Relaxed point defects in GeSn2O6 (P-421m)

Each is one defect in a periodic cell, named by the atoms that it adds and removes. Nearby atoms may have rearranged, and its site needn't be the most stable one. Unless it was free, the lattice is the bulk crystal's, which may come from another functional.

O in place of one Sn atom (Ge10O61Sn19, charge -3, atomic moments summing to 0.9 μB), loosely relaxed in r2SCAN:
90
Lattice="9.2901 4.645 0 -4.645 9.2901 0 0 4.645 9.2961" pbc="T T T"
O 1.397 3.732 0.589
O 7.877 5.545 0.638
O 3.24 5.582 0.62
O 1.384 8.365 0.632
O 3.242 10.19 0.645
O 6.041 3.698 0.703
O -1.416 5.598 0.661
Ge -0.045 6.995 0.719
Ge 4.639 6.964 0.712
O -3.232 8.321 0.663
O 6.004 8.351 0.654
O -1.373 10.211 0.653
Ge 0 11.616 0.725
Ge 4.661 11.584 0.692
Ge 0.002 2.296 0.803
O -0.943 3.157 2.099
Sn 2.29 4.655 2.145
O 0.873 6.177 2.137
O 5.504 10.678 2.147
O -3.755 10.758 2.112
O 3.726 3.186 2.167
O 5.459 6.056 2.156
O 3.728 7.798 2.171
O -0.893 7.889 2.158
Sn 6.989 9.226 2.24
Sn 2.302 9.285 2.207
Sn -2.4 9.361 2.248
O 0.845 10.733 2.173
O 3.791 12.436 2.156
Sn 7.038 4.681 2.273
O 0.788 4.015 3.415
O 3.134 5.47 3.838
O -1.521 5.612 3.834
Sn 4.631 6.914 3.814
Sn -0.057 6.98 3.809
O -3.15 8.301 3.843
O 1.412 8.377 3.832
O 5.992 8.401 3.848
O 3.211 10.166 3.829
Sn -0.037 11.622 3.83
Sn 4.678 11.576 3.806
O 1.4 12.995 3.845
O 3.194 14.841 3.838
O -1.38 10.14 3.866
O 1.6 3.205 4.244
O 0.861 6.05 5.446
O 3.7 7.812 5.437
O 0.883 10.688 5.448
Sn 2.414 13.981 5.423
O 5.483 6.023 5.456
O -0.888 7.88 5.465
O 8.397 7.918 5.53
Sn 6.996 9.232 5.475
Sn -2.356 9.296 5.488
Sn 2.309 9.276 5.454
O 5.53 10.645 5.451
O 3.756 12.444 5.451
O -0.86 12.539 5.495
Sn 2.303 4.642 5.556
O -3.847 10.512 5.567
Sn 4.64 16.246 6.984
Sn -0.045 6.961 7.096
Sn 4.647 6.959 7.07
O 1.445 8.4 7.103
O -1.421 10.143 7.145
O 3.189 10.141 7.103
Sn 0.022 11.609 7.072
Sn 4.676 11.58 7.064
O 1.474 13.055 7.088
O 3.149 14.813 7.146
O 3.181 5.537 7.155
O 6.048 8.427 7.152
O 7.772 10.192 7.158
O 6.17 12.965 7.161
O -3.17 13.051 7.188
Ge 2.311 9.284 8.537
Ge 2.317 13.92 8.546
O 0.92 6.027 8.625
O 3.718 7.9 8.634
Ge 6.968 9.247 8.596
Ge -2.319 9.28 8.58
O 0.932 10.693 8.637
O 3.712 12.522 8.617
O -0.918 12.557 8.626
Ge -2.345 13.945 8.611
O 0.922 15.326 8.64
O 5.562 15.298 8.617
O 3.716 17.159 8.632
O -0.92 7.903 8.661
O 5.541 10.644 8.656

Ge in place of one O atom (Ge11O59Sn20, charge +2), loosely relaxed in r2SCAN:
90
Lattice="9.2901 4.645 0 -4.645 9.2901 0 0 4.645 9.2961" pbc="T T T"
Ge 2.01 2.606 0.206
O -3.286 8.349 0.615
O 6.069 3.748 0.674
O -1.406 5.624 0.667
O 7.863 5.562 0.66
O 3.335 5.73 0.68
Ge -0.027 7.017 0.736
Ge 4.738 7.047 0.743
O 1.416 8.341 0.677
O 6.097 8.381 0.674
O 3.229 10.244 0.669
O -1.604 10.323 0.66
Ge 0.249 11.627 0.731
Ge 4.598 11.617 0.726
Ge -0.283 2.319 0.869
O 3.722 3.168 2.07
O 0.834 6.054 2.13
Sn 2.439 4.797 2.234
O 5.55 6.121 2.194
O -0.865 7.892 2.159
O 3.852 7.901 2.193
Sn 2.358 9.273 2.235
O 0.869 10.717 2.183
O 5.482 10.774 2.172
O 3.764 12.502 2.187
O -0.933 3.249 2.284
Sn 6.974 4.657 2.285
Sn -2.435 9.216 2.256
Sn 6.942 9.376 2.253
O -3.942 10.573 2.312
O 1.464 3.765 3.755
Sn -0.004 6.984 3.811
Sn 4.689 7.02 3.844
O 1.453 8.361 3.825
O -1.486 10.194 3.805
Sn -0.049 11.592 3.806
Sn 4.618 11.601 3.847
O 1.383 13.016 3.837
Sn 0.005 2.333 3.885
O -1.449 5.604 3.865
O 3.245 5.608 3.867
O 6.075 8.453 3.869
O 3.195 10.191 3.863
O 6.093 12.958 3.897
O 3.174 14.863 3.895
Sn 2.29 4.657 5.442
O 0.872 6.077 5.438
O 5.57 6.07 5.435
O -0.881 7.925 5.424
O 0.857 10.701 5.436
O -0.934 12.514 5.396
O 3.757 7.865 5.495
O 8.416 7.914 5.476
Sn -2.329 9.316 5.476
Sn 2.308 9.279 5.475
Sn 6.966 9.31 5.495
O -3.775 10.703 5.477
O 5.524 10.706 5.478
O 3.756 12.521 5.463
Sn 2.309 13.905 5.48
Sn 4.682 6.885 7.049
Sn -0.05 7.033 7.031
Sn -0.043 11.663 7.017
O 3.294 5.384 7.081
O 1.424 8.462 7.119
O -1.47 10.21 7.128
O 3.181 10.235 7.115
O 7.843 10.186 7.145
Sn 4.683 11.649 7.076
O -3.17 12.962 7.06
O 1.455 13.04 7.133
O 6.133 13.082 7.137
O 3.164 14.799 7.13
Sn 4.601 16.234 7.084
O 6.075 8.414 7.151
O 1.155 6.008 8.35
Ge -2.324 13.776 8.482
Ge 6.952 9.302 8.553
Ge -2.333 9.353 8.575
Ge 2.271 9.618 8.57
O 5.597 10.698 8.643
O 0.847 10.769 8.634
O 3.762 12.584 8.645
Ge 2.358 13.897 8.581
O 3.698 17.213 8.639
O 3.735 7.703 8.701
O -0.926 7.946 8.657
O -0.917 12.58 8.65
O 0.963 15.266 8.652
O 5.542 15.327 8.654

Ge in place of one O atom (Ge11O59Sn20, charge +4), loosely relaxed in r2SCAN:
90
Lattice="9.2901 4.645 0 -4.645 9.2901 0 0 4.645 9.2961" pbc="T T T"
O 1.186 8.536 0.525
O 1.347 3.735 0.646
O 6.065 3.771 0.613
O -1.457 5.488 0.646
O 7.911 5.57 0.646
O 5.934 8.375 0.64
O 3.229 10.201 0.599
Ge -0.054 2.389 0.742
O 3.259 5.545 0.663
Ge 4.61 6.938 0.731
O -3.376 8.324 0.683
O -1.196 10.238 0.681
Ge -0.1 6.74 0.756
Ge 4.611 11.523 0.772
Ge 0.026 11.815 0.771
O -0.922 7.776 2.105
O 3.667 7.823 2.124
Sn -2.326 9.299 2.148
O -3.748 10.782 2.124
O 3.677 12.411 2.148
O -0.924 3.176 2.184
O 3.727 3.223 2.183
Sn 2.29 4.646 2.234
Sn 6.98 4.668 2.232
O 0.892 6.117 2.167
O 5.525 6.132 2.152
Sn 6.896 9.245 2.234
Sn 2.259 9.333 2.218
O 5.486 10.72 2.183
O 0.932 10.879 2.159
Sn 0.007 2.325 3.803
O -1.388 5.494 3.809
O 3.24 5.524 3.845
Sn -0.015 6.957 3.808
Sn 4.619 6.985 3.78
O 1.339 8.439 3.813
O -1.415 10.143 3.795
O 3.226 10.15 3.821
Sn -0.061 11.623 3.815
Sn 4.593 11.631 3.816
O 1.299 13.114 3.818
O 5.998 13.078 3.775
O 1.401 3.789 3.879
O 6.029 8.413 3.87
O 3.246 14.794 3.867
O 5.554 6.163 5.45
O -0.961 7.827 5.398
O 3.642 7.831 5.393
Sn -2.369 9.254 5.409
Sn 2.298 9.305 5.435
O -3.683 10.774 5.437
O 0.936 10.778 5.403
O 5.566 10.753 5.414
Sn 2.195 13.914 5.437
Sn 2.378 4.699 5.483
O 0.926 6.086 5.516
O 8.396 7.842 5.473
Sn 7.006 9.323 5.452
O -1.002 12.428 5.525
O 3.61 12.463 5.457
Sn -0.063 7.094 7.046
Sn 4.626 7.161 6.992
Sn -0.005 11.418 7.038
Sn 4.621 11.576 7.012
Sn 4.548 16.072 7.002
O 1.395 8.491 7.112
O 6.124 8.488 7.123
O -1.466 10.045 7.103
O 3.199 10.118 7.105
O 7.881 10.18 7.121
O 5.986 13.095 7.08
O 3.134 14.697 7.098
O 3.396 5.439 7.168
O 1.206 13.166 7.23
Ge -3.644 13.625 8.302
Ge -2.398 9.222 8.547
O 0.848 6.111 8.63
O -1.022 7.891 8.644
O 3.693 7.928 8.633
Ge 2.322 9.289 8.576
Ge 6.905 9.438 8.555
O 5.555 10.731 8.616
O -0.99 12.359 8.633
O 3.657 12.438 8.611
Ge 2.481 13.801 8.558
Ge -0.341 14.021 8.64
O 5.564 15.346 8.604
O 0.879 15.401 8.595
O 3.861 17.286 8.577
O 0.953 10.676 8.663

Ge in place of one O atom (Ge11O59Sn20, charge +6), loosely relaxed in r2SCAN:
90
Lattice="9.2901 4.645 0 -4.645 9.2901 0 0 4.645 9.2961" pbc="T T T"
O -1.703 10.097 0.371
O 3.189 10.191 0.636
O 6.056 3.757 0.678
O 3.203 5.499 0.676
O 7.78 5.562 0.688
O -1.428 5.703 0.691
Ge 4.785 7.09 0.736
O 1.425 8.279 0.666
O 6.089 8.419 0.662
Ge -0.372 2.262 0.806
Ge 0.049 6.95 0.802
O -3.379 8.232 0.828
Ge 4.491 11.544 0.768
Ge 0.256 11.689 0.789
O 0.865 1.618 2.073
O 3.719 3.138 2.112
O 3.801 7.832 2.146
O -0.887 3.305 2.202
O 0.858 6.001 2.184
O 5.484 6.08 2.17
O -0.825 7.943 2.162
Sn 2.336 9.259 2.228
O 0.816 10.679 2.194
O 5.395 10.692 2.185
O 3.682 12.462 2.19
Sn 6.931 4.639 2.31
Sn -2.393 9.345 2.257
Sn 6.943 9.405 2.256
Sn 2.463 4.746 2.369
Sn -0.006 2.385 3.839
Sn 0 7.005 3.837
Sn 4.685 7.034 3.819
O 1.523 8.295 3.841
O -3.255 8.447 3.845
O 6.12 8.419 3.847
O 3.203 10.201 3.826
O -1.54 10.3 3.824
Sn 4.631 11.636 3.825
O 3.246 14.853 3.838
O 1.452 3.801 3.861
O -1.444 5.643 3.86
Sn -0.037 11.608 3.851
O 1.41 12.988 3.879
O 3.238 5.63 3.953
O 5.611 6.033 5.371
O -0.865 8.053 5.406
Sn 2.401 9.254 5.407
O 0.854 10.57 5.448
O 5.554 10.745 5.442
Sn 2.272 4.707 5.52
O 3.858 7.895 5.52
O 8.425 7.966 5.469
Sn 6.972 9.346 5.46
Sn -2.385 9.382 5.472
O -3.812 10.772 5.484
O -0.903 12.573 5.488
O 3.821 12.558 5.469
Sn 2.367 13.898 5.47
O 0.839 6.156 5.576
Sn 4.92 6.899 6.998
O 3.22 10.274 6.994
Sn 0.035 11.575 7.004
O 3.173 5.735 7.101
Sn -0.275 7.126 7.051
O 6.122 8.454 7.138
O -1.479 10.24 7.136
Sn 4.757 11.68 7.054
O 1.462 13.011 7.125
Sn 4.53 16.264 7.081
O 7.755 10.238 7.162
O -3.195 13.073 7.185
O 6.202 13.081 7.161
O 3.102 14.823 7.156
O 1.661 8.267 7.439
Ge 2.383 6.718 8.385
Ge 2.421 9.726 8.451
Ge 6.942 9.301 8.569
Ge -2.346 9.431 8.597
O 0.882 10.606 8.646
O -0.795 12.465 8.643
O 3.731 12.492 8.641
Ge 2.339 13.834 8.575
O 5.552 15.411 8.644
O 0.716 6.196 8.673
O 3.729 7.839 8.744
O -0.892 8.07 8.74
O 5.53 10.665 8.661
Ge -2.36 13.222 8.736
O 0.889 15.28 8.692
O 3.683 17.231 8.664

Ge in place of one O atom (Ge11O59Sn20, charge +5, atomic moments summing to 0.7 μB), loosely relaxed in r2SCAN:
90
Lattice="9.2901 4.645 0 -4.645 9.2901 0 0 4.645 9.2961" pbc="T T T"
O -1.69 10.137 0.387
O 3.191 10.204 0.648
O 6.068 3.754 0.675
O 3.311 5.64 0.715
O 7.803 5.566 0.688
O -1.443 5.698 0.69
Ge 4.752 7.058 0.743
O 1.427 8.293 0.679
O 6.081 8.41 0.655
Ge -0.343 2.278 0.8
Ge 0.032 6.964 0.794
O -3.373 8.254 0.813
Ge 4.501 11.553 0.766
Ge 0.271 11.667 0.787
O 0.862 1.605 2.084
O 3.747 3.117 2.095
O -0.891 3.298 2.202
O 0.839 6.028 2.179
O 5.528 6.106 2.184
O 3.832 7.876 2.166
O -0.835 7.958 2.16
Sn 2.348 9.257 2.25
O 0.837 10.671 2.205
O 5.399 10.699 2.187
O 3.688 12.463 2.194
Sn 6.941 4.647 2.303
Sn 2.399 4.684 2.27
Sn -2.391 9.354 2.257
Sn 6.93 9.384 2.252
Sn -0.007 2.382 3.839
Sn -0.001 7.002 3.826
Sn 4.669 7.015 3.816
O -3.263 8.444 3.842
O -1.543 10.302 3.832
Sn 4.626 11.628 3.832
O 3.254 14.843 3.848
O 1.45 3.78 3.853
O -1.461 5.645 3.85
O 3.224 5.593 3.874
O 1.521 8.299 3.862
O 6.111 8.408 3.855
O 3.2 10.199 3.863
Sn -0.037 11.611 3.852
O 1.418 12.989 3.873
O 5.589 6.011 5.373
O -0.879 8.038 5.395
Sn 2.281 4.713 5.482
O 0.829 6.134 5.545
O 3.852 7.878 5.519
O 8.415 7.956 5.465
Sn 2.388 9.248 5.455
Sn 6.971 9.343 5.454
Sn -2.39 9.374 5.473
O 0.847 10.578 5.451
O 5.541 10.735 5.454
O -3.818 10.761 5.487
O 3.809 12.543 5.478
O -0.895 12.581 5.492
Sn 2.365 13.894 5.474
Sn 4.92 6.896 7.001
Sn -0.261 7.119 7.036
Sn 0.037 11.576 7.013
O 3.15 5.729 7.122
O 6.139 8.446 7.137
O -1.479 10.229 7.135
O 3.181 10.244 7.081
Sn 4.725 11.658 7.07
O 1.464 13.02 7.131
Sn 4.533 16.27 7.078
O 7.768 10.23 7.15
O -3.199 13.076 7.157
O 6.183 13.072 7.157
O 3.1 14.834 7.155
O 1.628 8.233 7.35
Ge 2.376 6.77 8.396
Ge 6.951 9.313 8.57
Ge -2.352 9.416 8.595
Ge 2.397 9.671 8.58
O -0.811 12.486 8.639
O 3.744 12.529 8.639
Ge 2.341 13.842 8.586
O 5.557 15.421 8.643
O 0.718 6.171 8.663
O 3.789 7.841 8.702
O -0.888 8.065 8.726
O 0.875 10.637 8.661
O 5.56 10.673 8.653
Ge -2.369 13.279 8.711
O 0.907 15.264 8.688
O 3.692 17.237 8.663

Sn in place of one O atom (Ge10O59Sn21, charge +2), loosely relaxed in r2SCAN:
90
Lattice="9.2901 4.645 0 -4.645 9.2901 0 0 4.645 9.2961" pbc="T T T"
Sn 1.82 2.549 0.619
O -3.294 8.373 0.635
Ge -0.68 2.547 0.715
O 6.025 3.766 0.666
O -1.358 5.538 0.655
O 7.825 5.548 0.651
O 3.387 5.666 0.652
Ge 0.012 6.976 0.726
Ge 4.73 7.049 0.728
O 1.388 8.367 0.666
O 6.072 8.413 0.672
O -1.471 10.209 0.668
O 3.259 10.225 0.665
Ge 0.224 11.617 0.71
Ge 4.578 11.662 0.72
O 3.695 3.118 2.095
O 0.883 6.09 2.146
O 5.563 6.154 2.193
O -0.87 7.783 2.162
O 3.786 7.834 2.179
Sn 2.355 9.273 2.228
O 0.926 10.763 2.175
O 5.494 10.845 2.164
O 3.728 12.498 2.182
Sn 6.944 4.653 2.276
Sn 2.471 4.848 2.255
Sn -2.35 9.137 2.276
Sn 6.902 9.434 2.269
O -3.557 10.752 2.33
O 8.132 7.811 2.362
Sn 0.036 2.34 3.836
O 1.419 3.846 3.76
Sn 0.015 6.973 3.839
Sn 4.692 7.038 3.845
O 1.427 8.394 3.833
O -1.319 10.048 3.831
Sn -0.015 11.565 3.817
O 1.34 13.071 3.845
O -1.415 5.579 3.873
O 3.32 5.561 3.895
O 5.951 8.575 3.876
O 3.231 10.151 3.857
Sn 4.6 11.613 3.852
O 6.047 13.004 3.904
O 3.292 14.779 3.852
O 0.952 6.1 5.443
O 5.641 6.154 5.435
O 8.364 7.869 5.434
O -3.702 10.779 5.436
O -0.946 12.448 5.396
Sn 2.316 4.62 5.455
O 3.707 7.818 5.494
O -0.896 7.864 5.465
Sn -2.309 9.316 5.476
Sn 2.318 9.273 5.483
Sn 6.958 9.315 5.493
O 0.924 10.725 5.456
O 5.57 10.775 5.481
O 3.672 12.462 5.455
Sn 2.322 13.935 5.47
Sn 0.012 6.973 7.045
Sn -0.008 11.643 7.033
Sn 4.605 16.253 7.047
O 3.345 5.336 7.08
Sn 4.658 6.899 7.057
O 6.037 8.446 7.136
O 7.881 10.135 7.138
O -1.473 10.234 7.114
O 3.242 10.184 7.112
Sn 4.67 11.673 7.064
O -3.178 12.981 7.071
O 1.44 13.075 7.127
O 5.965 13.233 7.091
O 3.21 14.779 7.121
O 1.431 8.478 7.181
O 1.163 5.965 8.397
O -1.191 7.945 8.433
Ge 6.932 9.292 8.539
Ge -2.416 9.424 8.53
Ge -2.295 13.78 8.497
Ge 2.358 9.531 8.556
O 0.924 10.725 8.643
O 5.625 10.748 8.622
O 3.727 12.561 8.648
Ge 2.359 13.91 8.573
O 0.997 15.305 8.634
O 3.666 17.199 8.623
O 3.712 7.739 8.695
O -0.927 12.505 8.656
O 5.544 15.395 8.657

Sn in place of one O atom (Ge10O59Sn21, charge +4), loosely relaxed in r2SCAN:
90
Lattice="9.2901 4.645 0 -4.645 9.2901 0 0 4.645 9.2961" pbc="T T T"
Sn 0.339 4.488 0.557
O -1.437 5.501 0.634
O 3.291 5.588 0.624
O 6.031 8.359 0.634
O 3.286 10.262 0.645
Ge -0.19 1.814 0.739
O 5.967 3.654 0.651
O 7.701 5.44 0.68
Ge 4.68 7 0.707
Ge 0.095 7.373 0.724
O -3.294 8.402 0.669
O 1.496 8.474 0.677
O -1.374 10.193 0.681
Ge 0.049 11.513 0.738
Ge 4.586 11.679 0.733
O -0.812 3.229 2.052
O 0.845 6.076 2.069
O 3.779 3.14 2.155
O 5.459 6.067 2.172
O 3.799 7.847 2.162
O -0.85 7.874 2.185
Sn -2.332 9.277 2.246
O -3.796 10.716 2.168
O 0.9 10.723 2.204
O 5.491 10.785 2.156
O 3.734 12.503 2.193
Sn 2.537 4.701 2.296
Sn 6.848 9.297 2.254
Sn 2.431 9.363 2.256
Sn 2.178 13.831 2.282
Sn -0.007 2.34 3.824
O 1.428 3.783 3.782
O -1.406 5.535 3.792
Sn 0.01 6.958 3.828
Sn 4.653 7.003 3.839
O 1.459 8.358 3.799
O -1.451 10.191 3.839
Sn -0.007 11.556 3.85
Sn 4.649 11.649 3.834
O 3.181 14.862 3.792
O 3.235 5.58 3.911
O -3.193 8.393 3.858
O 6.081 8.399 3.869
O 3.244 10.201 3.899
O 1.386 12.992 3.915
O 5.555 6.052 5.42
O 8.408 7.921 5.42
O 5.591 10.767 5.44
O -0.938 12.48 5.449
Sn 2.295 4.616 5.49
O 0.903 6.069 5.452
O 3.732 7.846 5.48
O -0.855 7.89 5.471
Sn 2.291 9.249 5.457
Sn -2.305 9.314 5.481
Sn 6.99 9.343 5.477
O 0.854 10.656 5.491
O -3.739 10.751 5.453
O 3.779 12.552 5.45
Sn 2.346 13.946 5.472
Sn 4.679 6.88 7.034
O 3.254 10.188 7.044
Sn 4.681 11.651 7.043
Sn 4.608 16.321 7.046
O 3.164 5.517 7.129
Sn 0.026 6.944 7.058
O 6.063 8.401 7.076
Sn -0.023 11.65 7.056
O -3.212 13.08 7.15
O 1.475 13.06 7.139
O 6.115 13.079 7.131
O 3.211 14.838 7.104
O 1.473 8.469 7.233
O -1.443 10.142 7.193
O 7.826 10.173 7.173
Ge 6.857 9.202 8.535
Ge 2.72 9.251 8.462
Ge -2.552 9.421 8.543
Ge 2.395 13.978 8.544
O 3.746 7.793 8.642
O 5.539 10.654 8.619
O -0.954 12.604 8.638
O 3.736 12.556 8.624
Ge -2.32 13.939 8.58
O 0.95 15.292 8.625
O 5.526 15.416 8.639
O 3.672 17.218 8.63
O 0.955 6.033 8.675
O -0.821 7.807 8.747
O 0.84 10.814 8.732

Sn in place of one O atom (Ge10O59Sn21, charge +6), loosely relaxed in r2SCAN:
90
Lattice="9.2901 4.645 0 -4.645 9.2901 0 0 4.645 9.2961" pbc="T T T"
O -1.584 10.353 0.529
O 1.581 8.108 0.584
O 6.14 3.602 0.711
O 7.745 5.505 0.705
O -1.517 5.673 0.678
O 3.257 5.679 0.696
O -3.246 8.312 0.678
O 6.089 8.332 0.669
O 3.198 10.211 0.685
Ge 4.597 11.582 0.745
Ge -0.418 2.211 0.794
Ge -0.139 6.932 0.779
Ge 4.86 6.95 0.829
Ge 0.197 11.597 0.79
O 0.826 1.578 2.061
O 3.761 3.217 2.103
O 0.808 5.998 2.122
O -0.913 3.262 2.192
O 3.895 7.858 2.193
O -0.807 7.967 2.152
Sn -2.395 9.347 2.224
O 0.794 10.6 2.197
O 5.432 10.69 2.167
O 3.791 12.483 2.173
Sn 2.454 4.793 2.321
O 5.488 5.983 2.268
Sn 2.375 9.223 2.278
Sn 6.913 9.335 2.263
Sn 2.308 13.85 2.329
Sn 0.006 2.349 3.816
O 1.468 3.772 3.792
O -1.458 5.614 3.814
Sn 0.008 6.978 3.809
O -3.257 8.418 3.797
O -1.579 10.317 3.814
Sn -0.056 11.597 3.838
Sn 4.642 11.601 3.819
O 3.15 5.692 3.947
Sn 4.668 7.008 3.895
O 1.524 8.292 3.878
O 6.154 8.325 3.879
O 3.191 10.194 3.893
O 1.483 12.881 3.9
O 3.234 14.82 3.866
O -0.956 7.976 5.335
O 5.525 5.875 5.427
Sn -2.416 9.332 5.435
Sn 7.044 9.291 5.446
O 5.564 10.628 5.395
Sn 2.21 4.697 5.485
O 0.715 6.037 5.519
O 8.503 7.949 5.454
Sn 2.335 9.303 5.529
O 0.786 10.622 5.463
O -3.825 10.718 5.468
O 3.913 12.54 5.498
O -0.894 12.644 5.459
Sn 2.401 13.822 5.485
O 3.829 7.895 5.595
Sn 4.912 6.873 7.016
Sn -0.341 7.097 6.997
Sn 4.86 11.526 7.024
Sn -0.115 11.595 6.997
O 1.35 8.304 7.062
O 6.238 8.334 7.113
O -1.55 10.206 7.125
O -3.153 13.012 7.145
O 3.091 14.841 7.135
Sn 4.599 16.254 7.074
O 3.052 5.687 7.236
O 7.712 10.208 7.175
O 3.138 10.358 7.156
O 1.611 12.808 7.238
O 6.217 12.995 7.152
Sn 2.293 7.239 8.428
Ge 6.95 9.201 8.591
Ge -2.379 9.365 8.589
Ge 2.425 11.178 8.632
O 3.778 12.451 8.646
O -0.825 12.591 8.638
Ge -2.278 13.639 8.598
Ge 2.326 14.02 8.596
O 5.486 15.287 8.641
O 0.688 6.147 8.685
O 4.055 7.949 8.666
O -0.907 8.035 8.734
O 0.744 10.603 8.671
O 5.572 10.588 8.692
O 0.875 15.167 8.678
O 3.745 17.207 8.657

Sn in place of one O atom (Ge10O59Sn21, charge +3, atomic moments summing to 0.8 μB), loosely relaxed in r2SCAN:
90
Lattice="9.2901 4.645 0 -4.645 9.2901 0 0 4.645 9.2961" pbc="T T T"
Sn 1.876 2.563 0.627
O 3.339 5.618 0.634
O -3.291 8.358 0.635
Ge -0.758 2.497 0.732
O 6.022 3.757 0.66
O 7.817 5.517 0.658
O -1.365 5.568 0.658
Ge 0.013 6.989 0.728
Ge 4.73 7.035 0.721
O 1.392 8.363 0.659
O 6.141 8.364 0.671
O -1.469 10.215 0.67
O 3.25 10.223 0.659
Ge 0.227 11.613 0.717
Ge 4.571 11.653 0.718
O 3.697 3.124 2.093
O 0.876 6.091 2.148
O 5.55 6.13 2.18
O -0.869 7.804 2.164
O 3.786 7.814 2.163
Sn 2.357 9.269 2.222
O -3.651 10.752 2.241
O 0.923 10.761 2.182
O 5.483 10.833 2.16
O 3.728 12.495 2.181
Sn 6.925 4.621 2.286
Sn 2.449 4.845 2.277
O 8.221 7.867 2.341
Sn -2.37 9.144 2.27
Sn 6.911 9.448 2.269
Sn 0.042 2.328 3.843
O 1.438 3.815 3.775
Sn 0.012 6.981 3.835
Sn 4.697 7.03 3.841
O 1.431 8.393 3.823
O -1.384 10.102 3.816
O 3.24 10.148 3.846
Sn -0.023 11.565 3.824
O 3.263 14.805 3.839
O -1.415 5.587 3.875
O 3.316 5.56 3.9
O 5.984 8.545 3.86
Sn 4.602 11.615 3.85
O 6.043 13.015 3.902
O 1.342 13.056 3.861
O 0.952 6.098 5.441
O 5.619 6.136 5.443
O 8.371 7.87 5.435
O -3.714 10.761 5.448
O -0.934 12.462 5.414
Sn 2.318 4.62 5.464
O 3.714 7.826 5.482
O -0.865 7.891 5.47
Sn -2.302 9.316 5.479
Sn 2.322 9.273 5.462
Sn 6.961 9.314 5.488
O 0.905 10.702 5.454
O 5.579 10.777 5.47
O 3.698 12.49 5.453
Sn 2.324 13.942 5.474
Sn 0.028 6.964 7.04
Sn 0.002 11.64 7.038
O 3.281 5.388 7.109
Sn 4.64 6.909 7.055
O 6.03 8.439 7.126
O -1.465 10.236 7.12
O 3.258 10.211 7.068
O 7.865 10.151 7.143
Sn 4.694 11.686 7.057
O -3.197 13 7.084
O 1.449 13.068 7.13
O 6.032 13.197 7.116
O 3.209 14.777 7.129
Sn 4.6 16.254 7.054
O 1.481 8.467 7.195
O 1.082 5.98 8.485
O -1.068 7.982 8.473
Ge 6.921 9.271 8.527
Ge -2.395 9.443 8.541
Ge 2.386 9.56 8.493
Ge -2.309 13.779 8.511
O 0.929 10.7 8.647
O 5.613 10.728 8.626
Ge 2.356 13.907 8.571
O 0.972 15.311 8.629
O 3.662 17.198 8.625
O 3.684 7.782 8.7
O -0.918 12.516 8.651
O 3.741 12.55 8.652
O 5.536 15.378 8.658

Sn in place of one O atom (Ge10O59Sn21, charge +5, atomic moments summing to 0.8 μB), loosely relaxed in r2SCAN:
90
Lattice="9.2901 4.645 0 -4.645 9.2901 0 0 4.645 9.2961" pbc="T T T"
O 1.585 8.168 0.533
O 3.186 5.728 0.648
O -3.268 8.392 0.633
O 6.042 3.583 0.69
O 7.794 5.438 0.665
O -1.478 5.586 0.668
O 6.141 8.291 0.663
O -1.415 10.229 0.673
O 3.234 10.228 0.694
Ge 4.666 11.618 0.734
Ge -0.313 2.103 0.793
Ge -0.214 6.927 0.772
Ge 4.871 6.939 0.802
Ge 0.024 11.539 0.769
O 0.836 1.481 2.124
O 3.758 3.226 2.145
O 0.807 6.043 2.108
O -0.87 3.199 2.16
O 5.507 5.975 2.233
O 3.896 7.844 2.175
O -0.861 7.883 2.181
Sn -2.368 9.302 2.233
O 0.831 10.627 2.176
O 5.5 10.708 2.16
O 3.81 12.474 2.167
Sn 2.392 4.758 2.307
Sn 2.38 9.226 2.258
Sn 6.946 9.283 2.267
Sn 2.288 13.799 2.288
Sn 0.004 2.306 3.828
O 1.44 3.748 3.807
O -1.429 5.535 3.834
Sn -0.002 6.957 3.822
O 1.47 8.336 3.847
O -3.232 8.384 3.828
O -1.503 10.224 3.837
Sn -0.03 11.564 3.821
Sn 4.655 11.595 3.815
O 3.219 14.793 3.841
O 3.154 5.654 3.908
Sn 4.677 6.959 3.876
O 6.151 8.294 3.861
O 3.189 10.215 3.858
O 1.459 12.908 3.903
O -0.956 7.854 5.407
O 5.564 10.611 5.399
O -0.914 12.58 5.417
Sn 2.253 4.659 5.49
O 5.505 5.917 5.481
O 0.767 5.986 5.459
O 3.805 7.948 5.489
O 8.458 7.865 5.463
Sn 7.015 9.23 5.466
Sn -2.356 9.28 5.456
Sn 2.324 9.344 5.485
O -3.763 10.698 5.47
O 0.812 10.682 5.491
O 3.859 12.499 5.499
Sn 2.385 13.859 5.476
O 1.37 8.291 6.931
Sn -0.163 6.923 7.009
Sn 4.645 6.921 7.028
Sn 4.848 11.508 7.025
Sn -0.167 11.639 7.007
O 3.134 5.551 7.144
O 6.107 8.33 7.112
O -1.507 10.16 7.138
O 3.157 14.819 7.115
Sn 4.669 16.256 7.077
O 7.781 10.108 7.188
O 3.084 10.365 7.221
O 6.205 12.981 7.157
O -3.195 13.083 7.18
O 1.623 12.808 7.296
Ge 6.912 9.127 8.58
Ge -2.364 9.318 8.579
Ge 2.388 11.432 8.621
O 3.87 12.496 8.649
Ge -2.283 13.922 8.591
Ge 2.303 14.192 8.588
O 0.852 15.251 8.632
O 5.53 15.276 8.649
O 3.701 17.129 8.646
O 1.002 6.303 8.731
O 3.809 7.83 8.674
O -0.796 7.967 8.712
O 0.78 10.594 8.67
O 5.587 10.567 8.679
O -0.909 12.57 8.651
Sn 1.91 8.385 8.81
